Relaxed structures from a DFT study of these cases:
- a layer of atomic N on the Ru(0001) surface; 5.2 N atoms/nm²
- subsurface interstitial N under the Ru(0001) surface
- inward diffusion of N at the Ru(0001) surface
- outward diffusion of N at the Ru(0001) surface
- the transition state for diffusion of N into the Ru(0001) surface

They can include metastable forms, forms that only their symmetry keeps from distorting, and reference structures, such as a clean host or a free molecule. Many lattices were held, and may come from another functional. Learned potentials proposed many of the starting structures, and made any amorphous part.

A slab (3 N and 54 Ru atoms), relaxed in rev-vdW-DF2 with the first 18 atoms held:
57
Lattice="8.127 0 0 -4.0635 7.0382 0 0 0 24.2" pbc="T T F"
Ru 0 1.564 5.5
Ru 2.709 1.564 5.5
Ru 5.418 1.564 5.5
Ru -1.355 3.91 5.5
Ru 1.354 3.91 5.5
Ru 4.064 3.91 5.5
Ru -2.709 6.256 5.5
Ru 0 6.256 5.5
Ru 2.709 6.256 5.5
Ru 1.355 0.782 7.637
Ru 4.064 0.782 7.637
Ru 6.772 0.782 7.637
Ru 0 3.128 7.637
Ru 2.709 3.128 7.637
Ru 5.418 3.128 7.637
Ru -1.355 5.474 7.637
Ru 1.355 5.474 7.637
Ru 4.064 5.474 7.637
Ru 2.709 1.564 9.74
Ru -1.355 3.91 9.74
Ru 2.709 6.256 9.74
Ru 0 1.564 9.766
Ru 5.418 1.564 9.766
Ru 1.354 3.91 9.766
Ru 4.063 3.91 9.766
Ru -2.709 6.256 9.766
Ru 0 6.256 9.766
Ru 1.355 0.783 11.907
Ru 4.063 0.783 11.907
Ru 6.772 0.783 11.907
Ru 0 3.129 11.907
Ru 2.709 3.129 11.907
Ru 5.418 3.129 11.907
Ru -1.355 5.475 11.907
Ru 1.355 5.475 11.907
Ru 4.063 5.475 11.907
Ru 2.709 1.565 14.037
Ru -1.355 3.911 14.037
Ru 2.709 6.257 14.037
Ru 0 1.565 14.074
Ru 5.418 1.565 14.074
Ru 1.354 3.911 14.074
Ru 4.063 3.911 14.074
Ru -2.709 6.257 14.074
Ru 0 6.257 14.074
Ru 1.339 0.774 16.159
Ru 4.079 0.774 16.159
Ru 6.772 0.8 16.159
Ru 0.015 3.12 16.159
Ru 2.709 3.146 16.158
Ru 5.403 3.12 16.159
Ru -1.355 5.492 16.159
Ru 1.339 5.466 16.159
Ru 4.079 5.466 16.159
N 2.709 1.565 17.247
N -1.355 3.911 17.247
N 2.709 6.257 17.247

A slab (3 N and 54 Ru atoms), relaxed in rev-vdW-DF2 with the first 18 atoms held:
57
Lattice="8.127 0 0 -4.0635 7.0382 0 0 0 24.2" pbc="T T F"
Ru 0 1.564 5.5
Ru 2.709 1.564 5.5
Ru 5.418 1.564 5.5
Ru -1.355 3.91 5.5
Ru 1.354 3.91 5.5
Ru 4.064 3.91 5.5
Ru -2.709 6.256 5.5
Ru 0 6.256 5.5
Ru 2.709 6.256 5.5
Ru 1.355 0.782 7.637
Ru 4.064 0.782 7.637
Ru 6.772 0.782 7.637
Ru 0 3.128 7.637
Ru 2.709 3.128 7.637
Ru 5.418 3.128 7.637
Ru -1.355 5.474 7.637
Ru 1.355 5.474 7.637
Ru 4.064 5.474 7.637
Ru -1.356 3.907 9.74
Ru 0 1.562 9.767
Ru 2.707 1.565 9.751
Ru 5.417 1.565 9.763
Ru 1.358 3.906 9.768
Ru 4.061 3.908 9.752
Ru -2.712 6.26 9.767
Ru 0 6.261 9.755
Ru 2.713 6.259 9.758
Ru 1.352 0.776 11.926
Ru 4.068 0.781 11.915
Ru 6.762 0.786 11.913
Ru -0.001 3.136 11.907
Ru 2.71 3.13 11.926
Ru 5.422 3.134 11.908
Ru -1.352 5.471 11.886
Ru 1.35 5.47 11.891
Ru 4.065 5.471 11.915
Ru 2.699 1.557 14.028
Ru -0.01 1.553 14.058
Ru 5.409 1.581 14.087
Ru -1.353 3.904 14.053
Ru 1.367 3.896 14.091
Ru 4.059 3.904 14.058
Ru -2.713 6.26 14.076
Ru 0.004 6.264 14.059
Ru 2.702 6.259 14.052
Ru 6.756 0.732 16.123
Ru 1.361 5.521 16.104
Ru 1.274 0.729 16.177
Ru 4.123 0.725 16.178
Ru 0.045 3.111 16.151
Ru 2.684 3.121 16.235
Ru 5.438 3.139 16.234
Ru -1.319 5.518 16.152
Ru 4.031 5.57 16.162
N 2.683 1.429 17.246
N -1.234 3.964 17.258
N 4.022 4.026 17.275

A slab (3 N and 54 Ru atoms), relaxed in rev-vdW-DF2 with the first 18 atoms held:
57
Lattice="8.127 0 0 -4.0635 7.0382 0 0 0 24.2" pbc="T T F"
Ru 0 1.564 5.5
Ru 2.709 1.564 5.5
Ru 5.418 1.564 5.5
Ru -1.355 3.91 5.5
Ru 1.354 3.91 5.5
Ru 4.064 3.91 5.5
Ru -2.709 6.256 5.5
Ru 0 6.256 5.5
Ru 2.709 6.256 5.5
Ru 1.355 0.782 7.637
Ru 4.064 0.782 7.637
Ru 6.772 0.782 7.637
Ru 0 3.128 7.637
Ru 2.709 3.128 7.637
Ru 5.418 3.128 7.637
Ru -1.355 5.474 7.637
Ru 1.355 5.474 7.637
Ru 4.064 5.474 7.637
Ru -1.36 3.915 9.746
Ru 0.003 1.563 9.756
Ru 2.713 1.565 9.754
Ru 5.411 1.564 9.764
Ru 1.359 3.913 9.764
Ru 4.06 3.907 9.76
Ru -2.707 6.253 9.764
Ru -0.003 6.257 9.78
Ru 2.705 6.25 9.757
Ru 1.381 0.763 11.889
Ru 4.067 0.786 11.95
Ru 6.743 0.765 11.875
Ru 2.72 3.134 11.936
Ru 5.41 3.135 11.916
Ru -0.008 3.165 11.874
Ru -1.365 5.466 11.927
Ru 1.355 5.47 11.933
Ru 4.06 5.46 11.92
Ru 0.001 1.57 13.828
Ru 2.695 1.562 14.036
Ru 5.43 1.555 14.097
Ru -1.344 3.901 14.071
Ru 1.344 3.892 14.072
Ru 4.053 3.903 14.103
Ru -2.717 6.284 14.094
Ru -0.011 6.256 14.1
Ru 2.707 6.274 14.082
N 0.021 1.53 15.731
Ru 1.397 5.455 16.129
Ru 3.996 5.467 16.133
Ru 4.149 0.774 16.201
Ru 5.385 3.142 16.189
Ru 2.734 3.218 16.222
Ru -1.408 5.531 16.186
Ru 6.596 0.631 16.362
Ru 0.005 3.287 16.437
Ru 1.513 0.696 16.503
N 2.911 1.678 17.37
N -1.487 4.035 17.354

A slab (3 N and 54 Ru atoms), relaxed in rev-vdW-DF2 with the first 18 atoms held:
57
Lattice="8.127 0 0 -4.0635 7.0382 0 0 0 24.2" pbc="T T F"
Ru 0 1.564 5.5
Ru 2.709 1.564 5.5
Ru 5.418 1.564 5.5
Ru -1.355 3.91 5.5
Ru 1.354 3.91 5.5
Ru 4.064 3.91 5.5
Ru -2.709 6.256 5.5
Ru 0 6.256 5.5
Ru 2.709 6.256 5.5
Ru 1.355 0.782 7.637
Ru 4.064 0.782 7.637
Ru 6.772 0.782 7.637
Ru 0 3.128 7.637
Ru 2.709 3.128 7.637
Ru 5.418 3.128 7.637
Ru -1.355 5.474 7.637
Ru 1.355 5.474 7.637
Ru 4.064 5.474 7.637
Ru -1.358 3.912 9.737
Ru 0.002 1.563 9.766
Ru 2.712 1.562 9.751
Ru 5.418 1.567 9.756
Ru 1.356 3.909 9.766
Ru 4.061 3.913 9.762
Ru -2.712 6.257 9.762
Ru -0.003 6.254 9.756
Ru 2.709 6.255 9.769
Ru 1.354 0.768 11.913
Ru 4.089 0.766 11.894
Ru 6.768 0.782 11.903
Ru -0.02 3.139 11.906
Ru 2.721 3.136 11.913
Ru 5.418 3.135 11.905
Ru -1.361 5.471 11.906
Ru 1.352 5.476 11.905
Ru 4.068 5.472 11.914
Ru -0.031 1.533 14.034
Ru 2.748 1.543 13.973
Ru -1.404 3.939 14.044
Ru 1.369 3.952 14.037
Ru 5.411 1.568 14.097
Ru 4.047 3.895 14.109
Ru -2.704 6.28 14.111
Ru -0.007 6.259 14.096
Ru 2.698 6.263 14.079
N 1.459 2.267 15.345
Ru 6.763 0.715 16.148
Ru 1.407 5.515 16.147
Ru 3.994 5.511 16.141
Ru 4.155 0.728 16.249
Ru 5.368 3.119 16.205
Ru -0.099 3.183 16.152
Ru -1.371 5.519 16.206
Ru 2.812 3.202 16.442
Ru 1.341 0.647 16.458
N -1.444 3.96 17.303
N 2.887 1.464 17.43

A slab (3 N and 54 Ru atoms), relaxed in rev-vdW-DF2 with the first 18 atoms held:
57
Lattice="8.127 0 0 -4.0635 7.0382 0 0 0 24.2" pbc="T T F"
Ru 0 1.564 5.5
Ru 2.709 1.564 5.5
Ru 5.418 1.564 5.5
Ru -1.355 3.91 5.5
Ru 1.354 3.91 5.5
Ru 4.064 3.91 5.5
Ru -2.709 6.256 5.5
Ru 0 6.256 5.5
Ru 2.709 6.256 5.5
Ru 1.355 0.782 7.637
Ru 4.064 0.782 7.637
Ru 6.772 0.782 7.637
Ru 0 3.128 7.637
Ru 2.709 3.128 7.637
Ru 5.418 3.128 7.637
Ru -1.355 5.474 7.637
Ru 1.355 5.474 7.637
Ru 4.064 5.474 7.637
Ru 2.709 1.566 9.746
Ru -1.356 3.908 9.745
Ru 0.001 1.563 9.771
Ru 5.416 1.564 9.761
Ru 1.357 3.907 9.765
Ru 4.062 3.911 9.755
Ru -2.707 6.254 9.765
Ru 0 6.259 9.763
Ru 2.709 6.253 9.752
Ru 1.359 0.78 11.913
Ru 4.068 0.783 11.913
Ru 6.765 0.787 11.895
Ru -0.006 3.132 11.905
Ru 2.709 3.132 11.925
Ru 5.412 3.136 11.912
Ru -1.35 5.466 11.904
Ru 1.349 5.466 11.903
Ru 4.064 5.465 11.915
Ru -0.006 1.593 14.037
Ru 2.724 1.558 14.02
Ru 2.707 6.261 14.041
Ru 5.402 1.573 14.073
Ru -1.361 3.909 14.056
Ru 1.359 3.904 14.08
Ru 4.05 3.907 14.078
Ru -2.704 6.265 14.057
Ru 0.016 6.262 14.068
N 4.066 6.419 15.59
Ru 6.734 0.753 16.136
Ru 4.143 0.726 16.185
Ru 1.365 0.776 16.164
Ru 0.013 3.107 16.162
Ru 2.682 3.125 16.198
Ru 5.426 3.112 16.176
Ru 1.395 5.448 16.158
Ru -1.302 5.474 16.178
Ru 3.939 5.126 16.896
N 2.767 1.528 17.266
N -1.323 3.903 17.278

A slab (3 N and 54 Ru atoms), relaxed in rev-vdW-DF2 with the first 18 atoms held:
57
Lattice="8.127 0 0 -4.0635 7.0382 0 0 0 24.2" pbc="T T F"
Ru 0 1.564 5.5
Ru 2.709 1.564 5.5
Ru 5.418 1.564 5.5
Ru -1.355 3.91 5.5
Ru 1.354 3.91 5.5
Ru 4.064 3.91 5.5
Ru -2.709 6.256 5.5
Ru 0 6.256 5.5
Ru 2.709 6.256 5.5
Ru 1.355 0.782 7.637
Ru 4.064 0.782 7.637
Ru 6.772 0.782 7.637
Ru 0 3.128 7.637
Ru 2.709 3.128 7.637
Ru 5.418 3.128 7.637
Ru -1.355 5.474 7.637
Ru 1.355 5.474 7.637
Ru 4.064 5.474 7.637
Ru 2.709 1.564 9.743
Ru -1.362 3.906 9.738
Ru 0.003 1.552 9.75
Ru 5.414 1.564 9.761
Ru 1.365 3.906 9.756
Ru 4.061 3.907 9.761
Ru -2.718 6.265 9.75
Ru 0.002 6.267 9.756
Ru 2.715 6.26 9.754
Ru 1.352 0.781 11.939
Ru 4.067 0.811 11.923
Ru 6.77 0.787 11.934
Ru -0.011 3.05 11.889
Ru 2.735 3.117 11.923
Ru 5.393 3.114 11.904
Ru -1.429 5.505 11.889
Ru 1.439 5.524 11.897
Ru 4.066 5.471 11.934
N 0.007 4.697 13.07
Ru 2.709 1.565 14.012
Ru 0.021 1.53 14.136
Ru 5.402 1.566 14.121
Ru -1.453 3.854 14.123
Ru 4.056 3.897 14.121
Ru -2.728 6.292 14.136
Ru 2.732 6.27 14.116
Ru 1.464 3.835 14.162
Ru -0.011 6.389 14.162
Ru 6.785 0.723 16.176
Ru 0.037 3.106 16.226
Ru 5.39 3.113 16.232
Ru -1.356 5.518 16.226
Ru 1.422 5.514 16.184
Ru 4.018 5.516 16.176
Ru 1.289 0.745 16.256
Ru 4.153 0.742 16.289
Ru 2.719 3.227 16.288
N 2.705 1.563 17.267
N -1.337 3.921 17.266

A slab (3 N and 54 Ru atoms), relaxed in rev-vdW-DF2 with the first 18 atoms held:
57
Lattice="8.127 0 0 -4.0635 7.0382 0 0 0 24.2" pbc="T T F"
Ru 0 1.564 5.5
Ru 2.709 1.564 5.5
Ru 5.418 1.564 5.5
Ru -1.355 3.91 5.5
Ru 1.354 3.91 5.5
Ru 4.064 3.91 5.5
Ru -2.709 6.256 5.5
Ru 0 6.256 5.5
Ru 2.709 6.256 5.5
Ru 1.355 0.782 7.637
Ru 4.064 0.782 7.637
Ru 6.772 0.782 7.637
Ru 0 3.128 7.637
Ru 2.709 3.128 7.637
Ru 5.418 3.128 7.637
Ru -1.355 5.474 7.637
Ru 1.355 5.474 7.637
Ru 4.064 5.474 7.637
Ru -1.354 3.91 9.722
Ru 0.004 1.539 9.763
Ru 5.414 1.539 9.763
Ru 2.709 1.564 9.75
Ru 1.379 3.919 9.763
Ru 4.04 3.919 9.763
Ru -2.729 6.272 9.763
Ru 0.02 6.272 9.763
Ru 2.709 6.256 9.76
Ru 0.125 3.056 11.823
Ru 5.294 3.056 11.823
Ru -1.354 5.618 11.823
Ru 1.326 0.765 11.991
Ru 4.093 0.765 11.991
Ru 6.773 0.767 11.964
Ru 2.709 3.162 11.991
Ru 1.367 5.481 11.964
Ru 4.051 5.481 11.964
N -1.354 3.91 12.616
Ru 2.709 1.564 14.062
Ru 2.709 6.256 14.12
Ru 0.014 1.566 14.18
Ru 5.405 1.566 14.18
Ru 1.36 3.897 14.18
Ru 4.059 3.897 14.18
Ru -2.7 6.266 14.18
Ru -0.008 6.266 14.18
Ru -1.353 3.909 14.474
Ru 6.773 0.703 16.207
Ru 1.423 5.513 16.207
Ru 3.996 5.513 16.207
Ru 1.283 0.74 16.265
Ru 4.137 0.74 16.266
Ru 2.71 3.212 16.266
Ru 0.059 3.094 16.362
Ru 5.362 3.095 16.363
Ru -1.353 5.539 16.363
N 2.71 1.564 17.277
N -1.353 3.909 17.379

A slab (3 N and 54 Ru atoms), relaxed in rev-vdW-DF2 with the first 18 atoms held:
57
Lattice="8.127 0 0 -4.0635 7.0382 0 0 0 24.2" pbc="T T F"
Ru 0 1.564 5.5
Ru 2.709 1.564 5.5
Ru 5.418 1.564 5.5
Ru -1.355 3.91 5.5
Ru 1.354 3.91 5.5
Ru 4.064 3.91 5.5
Ru -2.709 6.256 5.5
Ru 0 6.256 5.5
Ru 2.709 6.256 5.5
Ru 1.355 0.782 7.637
Ru 4.064 0.782 7.637
Ru 6.772 0.782 7.637
Ru 0 3.128 7.637
Ru 2.709 3.128 7.637
Ru 5.418 3.128 7.637
Ru -1.355 5.474 7.637
Ru 1.355 5.474 7.637
Ru 4.064 5.474 7.637
Ru 2.668 1.588 9.715
Ru 5.459 1.591 9.719
Ru -0.003 6.207 9.719
Ru 0.003 1.559 9.78
Ru -1.355 3.911 9.758
Ru 1.36 3.91 9.78
Ru 4.059 3.92 9.779
Ru -2.72 6.256 9.779
Ru 2.717 6.252 9.773
Ru 4.063 0.782 11.615
Ru 6.78 0.788 11.933
Ru -0.006 3.132 11.948
Ru 5.426 3.141 11.929
Ru -1.362 5.461 11.929
Ru 1.353 5.464 11.933
Ru 1.335 0.788 11.965
Ru 2.694 3.142 11.965
Ru 4.065 5.473 11.954
N 4.045 0.792 13.463
Ru -0.01 1.536 14.13
Ru -1.383 3.926 14.098
Ru 1.373 3.932 14.13
Ru 4.052 3.925 14.146
Ru -2.728 6.259 14.146
Ru 2.703 6.259 14.141
Ru 2.574 1.642 14.258
Ru 5.521 1.642 14.27
Ru -0.016 6.127 14.27
Ru 6.774 0.713 16.24
Ru 0.017 3.118 16.235
Ru 1.415 5.507 16.24
Ru 4.001 5.51 16.21
Ru 1.259 0.741 16.319
Ru 5.376 3.142 16.299
Ru 2.697 3.231 16.319
Ru -1.388 5.503 16.299
Ru 4.12 0.749 16.359
N 2.676 1.583 17.327
N -1.331 3.896 17.33

A slab (3 N and 54 Ru atoms), relaxed in rev-vdW-DF2 with the first 18 atoms held:
57
Lattice="8.127 0 0 -4.0635 7.0382 0 0 0 24.2" pbc="T T F"
Ru 0 1.564 5.5
Ru 2.709 1.564 5.5
Ru 5.418 1.564 5.5
Ru -1.355 3.91 5.5
Ru 1.354 3.91 5.5
Ru 4.064 3.91 5.5
Ru -2.709 6.256 5.5
Ru 0 6.256 5.5
Ru 2.709 6.256 5.5
Ru 1.355 0.782 7.637
Ru 4.064 0.782 7.637
Ru 6.772 0.782 7.637
Ru 0 3.128 7.637
Ru 2.709 3.128 7.637
Ru 5.418 3.128 7.637
Ru -1.355 5.474 7.637
Ru 1.355 5.474 7.637
Ru 4.064 5.474 7.637
Ru -1.348 3.914 9.735
Ru 0.002 1.558 9.76
Ru 2.705 1.562 9.751
Ru 5.421 1.559 9.757
Ru 1.351 3.913 9.754
Ru 4.06 3.916 9.757
Ru -2.713 6.261 9.76
Ru 0.001 6.252 9.754
Ru 2.711 6.257 9.757
Ru 4.065 0.677 11.909
Ru 1.316 0.76 11.92
Ru 6.804 0.767 11.908
Ru -0.006 3.126 11.913
Ru 2.619 3.182 11.909
Ru 5.504 3.178 11.89
Ru -1.359 5.47 11.913
Ru 1.353 5.474 11.924
Ru 4.066 5.509 11.908
N 4.057 2.343 13.042
Ru 2.615 1.51 14.106
Ru 5.518 1.498 14.136
Ru 0.013 1.553 14.113
Ru -1.328 3.926 14.101
Ru 1.325 3.929 14.131
Ru 4.056 4.03 14.136
Ru 0.001 6.222 14.131
Ru -2.712 6.273 14.114
Ru 2.714 6.259 14.107
Ru 4.134 0.736 16.242
Ru 6.766 0.719 16.195
Ru 0.019 3.114 16.214
Ru 5.398 3.117 16.204
Ru 2.703 3.212 16.241
Ru -1.357 5.498 16.215
Ru 1.402 5.502 16.177
Ru 4.006 5.5 16.195
Ru 1.298 0.75 16.257
N 2.727 1.575 17.255
N -1.357 3.909 17.275

A slab (3 N and 54 Ru atoms), relaxed in rev-vdW-DF2 with the first 18 atoms held:
57
Lattice="8.127 0 0 -4.0635 7.0382 0 0 0 24.2" pbc="T T F"
Ru 0 1.564 5.5
Ru 2.709 1.564 5.5
Ru 5.418 1.564 5.5
Ru -1.355 3.91 5.5
Ru 1.354 3.91 5.5
Ru 4.064 3.91 5.5
Ru -2.709 6.256 5.5
Ru 0 6.256 5.5
Ru 2.709 6.256 5.5
Ru 1.355 0.782 7.637
Ru 4.064 0.782 7.637
Ru 6.772 0.782 7.637
Ru 0 3.128 7.637
Ru 2.709 3.128 7.637
Ru 5.418 3.128 7.637
Ru -1.355 5.474 7.637
Ru 1.355 5.474 7.637
Ru 4.064 5.474 7.637
Ru -1.358 3.911 9.74
Ru 0.001 1.563 9.764
Ru 2.71 1.562 9.75
Ru 5.417 1.564 9.762
Ru 1.355 3.91 9.762
Ru 4.06 3.908 9.765
Ru -2.708 6.258 9.766
Ru -0.001 6.257 9.761
Ru 2.71 6.257 9.761
Ru 1.353 0.775 11.921
Ru 4.07 0.78 11.924
Ru 6.767 0.783 11.912
Ru -0.009 3.132 11.901
Ru 2.709 3.137 11.922
Ru 5.419 3.126 11.907
Ru -1.349 5.467 11.907
Ru 1.358 5.484 11.911
Ru 4.069 5.472 11.915
Ru 2.742 1.545 13.993
Ru -1.38 3.921 14.018
Ru 0.019 1.545 14.06
Ru 5.425 1.576 14.074
Ru 1.361 3.916 14.07
Ru 4.06 3.909 14.087
Ru 0.009 6.25 14.061
Ru -2.692 6.251 14.083
Ru 2.7 6.269 14.064
N 0.701 2.744 15.53
Ru 3.999 5.514 16.116
Ru 1.401 5.554 16.149
Ru 1.331 0.733 16.208
Ru 4.118 0.735 16.184
Ru 6.726 0.753 16.156
Ru 2.708 3.195 16.212
Ru 5.321 3.158 16.229
Ru -1.379 5.482 16.211
Ru -0.336 2.971 17.048
N 2.76 1.543 17.248
N -1.739 4.17 17.523

A slab (3 N and 54 Ru atoms), relaxed in rev-vdW-DF2 with the first 18 atoms held:
57
Lattice="8.127 0 0 -4.0635 7.0382 0 0 0 24.2" pbc="T T F"
Ru 0 1.564 5.5
Ru 2.709 1.564 5.5
Ru 5.418 1.564 5.5
Ru -1.355 3.91 5.5
Ru 1.354 3.91 5.5
Ru 4.064 3.91 5.5
Ru -2.709 6.256 5.5
Ru 0 6.256 5.5
Ru 2.709 6.256 5.5
Ru 1.355 0.782 7.637
Ru 4.064 0.782 7.637
Ru 6.772 0.782 7.637
Ru 0 3.128 7.637
Ru 2.709 3.128 7.637
Ru 5.418 3.128 7.637
Ru -1.355 5.474 7.637
Ru 1.355 5.474 7.637
Ru 4.064 5.474 7.637
Ru -1.358 3.911 9.737
Ru 0.002 1.562 9.768
Ru 2.711 1.564 9.75
Ru 5.419 1.568 9.753
Ru 1.357 3.909 9.764
Ru 4.063 3.911 9.761
Ru -2.713 6.258 9.763
Ru -0.002 6.259 9.759
Ru 2.713 6.257 9.763
Ru 1.357 0.767 11.914
Ru 4.088 0.774 11.902
Ru 6.772 0.786 11.915
Ru -0.019 3.138 11.904
Ru 2.722 3.134 11.916
Ru 5.413 3.133 11.913
Ru -1.357 5.469 11.897
Ru 1.356 5.489 11.893
Ru 4.068 5.466 11.922
Ru -0.024 1.516 14.032
Ru 2.716 1.527 13.993
Ru -1.395 3.931 14.042
Ru 1.336 3.931 14.015
Ru 5.415 1.571 14.087
Ru 4.041 3.886 14.131
Ru 2.704 6.248 14.072
Ru -2.702 6.261 14.093
Ru 0.004 6.266 14.1
N 1.686 2.525 15.413
Ru 6.782 0.72 16.128
Ru -0.05 3.166 16.134
Ru 1.433 5.507 16.146
Ru 4.029 5.556 16.146
Ru 4.169 0.726 16.246
Ru 5.422 3.12 16.205
Ru -1.355 5.52 16.197
Ru 1.36 0.702 16.325
Ru 2.918 3.26 16.637
N -1.385 3.958 17.293
N 2.876 1.4 17.43

A slab (3 N and 54 Ru atoms), relaxed in rev-vdW-DF2 with the first 18 atoms held:
57
Lattice="8.127 0 0 -4.0635 7.0382 0 0 0 24.2" pbc="T T F"
Ru 0 1.564 5.5
Ru 2.709 1.564 5.5
Ru 5.418 1.564 5.5
Ru -1.355 3.91 5.5
Ru 1.354 3.91 5.5
Ru 4.064 3.91 5.5
Ru -2.709 6.256 5.5
Ru 0 6.256 5.5
Ru 2.709 6.256 5.5
Ru 1.355 0.782 7.637
Ru 4.064 0.782 7.637
Ru 6.772 0.782 7.637
Ru 0 3.128 7.637
Ru 2.709 3.128 7.637
Ru 5.418 3.128 7.637
Ru -1.355 5.474 7.637
Ru 1.355 5.474 7.637
Ru 4.064 5.474 7.637
Ru 2.707 1.563 9.74
Ru -1.35 3.912 9.741
Ru 0.002 1.561 9.752
Ru 5.415 1.558 9.762
Ru 1.357 3.907 9.766
Ru 4.057 3.911 9.761
Ru -2.711 6.259 9.751
Ru -0.001 6.259 9.766
Ru 2.708 6.255 9.758
Ru 1.345 0.776 11.929
Ru 4.051 0.774 11.927
Ru 6.781 0.779 11.918
Ru -0.001 3.118 11.906
Ru 2.697 3.121 11.926
Ru 5.421 3.129 11.883
Ru -1.362 5.477 11.906
Ru 1.35 5.47 11.906
Ru 4.066 5.481 11.919
Ru 5.416 1.478 14.024
Ru 2.692 1.553 14.033
Ru 3.99 3.95 14.024
Ru -1.276 3.954 14.018
Ru 0.014 1.556 14.104
Ru 1.358 3.889 14.106
Ru -2.707 6.271 14.105
Ru -0.015 6.268 14.105
Ru 2.725 6.264 14.085
N 5.418 3.127 15.025
Ru 1.419 5.51 16.123
Ru 1.298 0.748 16.213
Ru 4.126 0.739 16.233
Ru 6.787 0.715 16.171
Ru 0.063 3.137 16.248
Ru 2.705 3.202 16.232
Ru -1.315 5.523 16.246
Ru 4.013 5.517 16.171
Ru 5.424 3.119 16.871
N 2.708 1.563 17.241
N -1.109 4.053 17.443

A slab (3 N and 54 Ru atoms), relaxed in rev-vdW-DF2 with the first 18 atoms held:
57
Lattice="8.127 0 0 -4.0635 7.0382 0 0 0 24.2" pbc="T T F"
Ru 0 1.564 5.5
Ru 2.709 1.564 5.5
Ru 5.418 1.564 5.5
Ru -1.355 3.91 5.5
Ru 1.354 3.91 5.5
Ru 4.064 3.91 5.5
Ru -2.709 6.256 5.5
Ru 0 6.256 5.5
Ru 2.709 6.256 5.5
Ru 1.355 0.782 7.637
Ru 4.064 0.782 7.637
Ru 6.772 0.782 7.637
Ru 0 3.128 7.637
Ru 2.709 3.128 7.637
Ru 5.418 3.128 7.637
Ru -1.355 5.474 7.637
Ru 1.355 5.474 7.637
Ru 4.064 5.474 7.637
Ru 2.711 1.559 9.75
Ru -1.355 3.91 9.741
Ru -0.001 1.558 9.761
Ru 5.414 1.561 9.764
Ru 1.355 3.911 9.766
Ru 4.058 3.908 9.763
Ru -2.71 6.26 9.766
Ru 0 6.263 9.765
Ru 2.706 6.262 9.755
Ru 1.351 0.781 11.929
Ru 4.071 0.783 11.942
Ru 6.764 0.794 11.924
Ru 0.002 3.119 11.886
Ru 2.694 3.118 11.907
Ru 5.419 3.123 11.9
Ru -1.35 5.472 11.895
Ru 1.345 5.481 11.907
Ru 4.052 5.484 11.907
Ru 2.714 1.559 14.038
Ru -1.33 3.937 14.011
Ru 4.028 3.927 14.011
Ru -2.696 6.296 14.043
Ru 2.693 6.264 14.05
Ru 0.003 1.56 14.084
Ru 5.413 1.588 14.133
Ru 1.352 3.896 14.076
Ru -0.005 6.263 14.101
N 5.377 4.186 15.438
Ru 6.816 0.697 16.134
Ru 1.418 5.479 16.119
Ru 1.315 0.738 16.204
Ru 4.102 0.716 16.226
Ru 0.097 3.09 16.217
Ru 2.715 3.155 16.203
Ru 3.982 5.503 16.159
Ru -1.3 5.442 16.278
Ru 5.539 2.879 16.751
N 2.705 1.542 17.265
N -1.037 3.885 17.477

A slab (3 N and 54 Ru atoms), relaxed in rev-vdW-DF2 with the first 18 atoms held:
57
Lattice="8.127 0 0 -4.0635 7.0382 0 0 0 24.2" pbc="T T F"
Ru 0 1.564 5.5
Ru 2.709 1.564 5.5
Ru 5.418 1.564 5.5
Ru -1.355 3.91 5.5
Ru 1.354 3.91 5.5
Ru 4.064 3.91 5.5
Ru -2.709 6.256 5.5
Ru 0 6.256 5.5
Ru 2.709 6.256 5.5
Ru 1.355 0.782 7.637
Ru 4.064 0.782 7.637
Ru 6.772 0.782 7.637
Ru 0 3.128 7.637
Ru 2.709 3.128 7.637
Ru 5.418 3.128 7.637
Ru -1.355 5.474 7.637
Ru 1.355 5.474 7.637
Ru 4.064 5.474 7.637
Ru 0 1.508 9.723
Ru -1.397 3.934 9.712
Ru 1.403 3.937 9.723
Ru 2.715 1.561 9.763
Ru 5.409 1.556 9.774
Ru 4.06 3.907 9.782
Ru -2.708 6.26 9.782
Ru 0.002 6.267 9.774
Ru 2.707 6.257 9.774
Ru -0.006 3.131 11.62
Ru 1.353 0.769 11.949
Ru 6.763 0.767 11.94
Ru 2.719 3.135 11.949
Ru 5.405 3.135 11.922
Ru -1.367 5.48 11.922
Ru 1.362 5.489 11.94
Ru 4.07 0.777 11.965
Ru 4.065 5.473 11.973
N -0.016 3.136 13.468
Ru 2.716 1.559 14.044
Ru 2.685 6.269 14.134
Ru -0.002 1.416 14.241
Ru 5.393 1.557 14.156
Ru 4.048 3.866 14.16
Ru -1.493 3.989 14.243
Ru 1.481 3.985 14.241
Ru -2.679 6.29 14.16
Ru -0.007 6.28 14.157
Ru 6.763 0.704 16.243
Ru 1.417 5.52 16.243
Ru 4.016 5.501 16.211
Ru 1.3 0.738 16.323
Ru 4.143 0.735 16.289
Ru 0.042 3.103 16.309
Ru 5.38 3.098 16.284
Ru 2.719 3.196 16.323
Ru -1.349 5.521 16.284
N 2.746 1.541 17.326
N -1.357 3.91 17.325
